Relaxed point defects in PbCN2 (Pnma)

Each is one defect in a periodic cell, named by the atoms that it adds and removes. Nearby atoms may have rearranged, and its site needn't be the most stable one. Unless it was free, the lattice is the bulk crystal's, which may come from another functional.

One N vacancy (C16N31Pb16, charge +1), loosely relaxed in r2SCAN+rVV10:
63
Lattice="5.5354 -7.6607 0 5.5354 7.6607 0 0 0 11.7138" pbc="T T T"
N 4.701 -4.866 0.683
N 4.571 -0.872 0.689
N 10.237 -0.88 0.682
N 4.568 2.787 0.688
C 3.537 -4.815 1.147
C 9.072 -0.93 1.145
C 3.429 -0.966 1.171
C 3.427 2.883 1.172
Pb 6.166 -2.863 1.612
Pb 6.164 0.964 1.606
Pb 6.162 4.769 1.602
Pb 6.178 -6.697 1.701
N 2.334 -1.044 1.702
N 7.972 -0.983 1.658
N 7.973 2.899 1.662
N 2.333 2.961 1.705
N 5.134 -4.839 4.036
N 5.135 6.753 4.036
N 5.074 -0.911 4.101
N 5.075 2.827 4.099
Pb 3.364 -2.87 4.217
Pb 8.896 -2.878 4.221
Pb 8.877 0.958 4.197
Pb 3.359 0.96 4.262
C 6.189 -4.777 4.647
C 6.191 6.693 4.646
C 6.163 -0.943 4.653
C 6.163 2.859 4.653
N 7.31 -0.982 5.136
N 7.309 2.897 5.136
N 7.313 -4.707 5.18
N 1.781 -1.036 5.179
N 3.75 -2.876 6.534
N 9.252 0.96 6.513
N 3.749 4.789 6.534
N 3.705 0.959 6.569
C 4.878 -6.702 6.969
C 4.87 0.959 7.013
C 4.87 -2.867 7.073
C 4.869 4.783 7.073
Pb 7.702 -0.942 7.434
Pb 7.698 2.859 7.442
N 5.984 -6.704 7.48
Pb 2.135 -0.972 7.49
N 5.98 0.958 7.519
Pb 2.137 2.888 7.478
N 5.926 -2.858 7.691
N 5.925 4.777 7.69
N 8.786 0.957 9.952
Pb 4.945 -4.767 10.074
N 3.29 -2.998 10.109
N 8.824 -2.747 10.107
Pb 4.941 -0.966 10.096
Pb 4.95 2.883 10.102
Pb 4.954 6.684 10.073
N 2.732 0.956 10.402
C 7.683 -2.716 10.539
C 7.691 0.958 10.495
C 7.684 4.63 10.54
N 6.503 -2.714 10.94
N 6.504 4.627 10.94
C 1.694 0.959 10.959
N 6.542 0.959 10.973
